Relaxed surfaces of YSeS (P21/c)

Miller indices refer to the conventional cell with roughly a = 7.9 Å, b = 4.0 Å, c = 8.0 Å, beta = 90.2°. A slab's termination, or an adsorbate's site, needn't be the most stable one. Unless it was free, the lattice is the bulk crystal's, which may come from another functional.

A (100) slab (8 S, 8 Se and 8 Y atoms), relaxed in r2SCAN:
24
Lattice="4.0038 0 0 0 8.0222 0 0 0 29.4842" pbc="T T F"
Se 1.182 1.075 7.547
Se 0.82 5.086 7.547
Y 3.251 2.917 8.558
Y 2.755 6.928 8.558
S 1.4 3.13 10.626
S 0.602 7.141 10.626
S 3.376 0.871 10.699
S 2.63 4.883 10.699
Y 1.135 1.01 12.825
Y 0.867 5.022 12.825
Se 3.04 2.986 13.678
Se 2.965 6.997 13.678
Se 1.038 0.982 15.806
Se 0.963 4.993 15.806
Y 3.137 2.958 16.659
Y 2.869 6.969 16.659
S 1.374 3.097 18.786
S 0.628 7.108 18.786
S 3.401 0.838 18.859
S 2.604 4.849 18.859
Y 1.249 1.051 20.926
Y 0.753 5.063 20.926
Se 3.184 2.894 21.937
Se 2.822 6.905 21.937
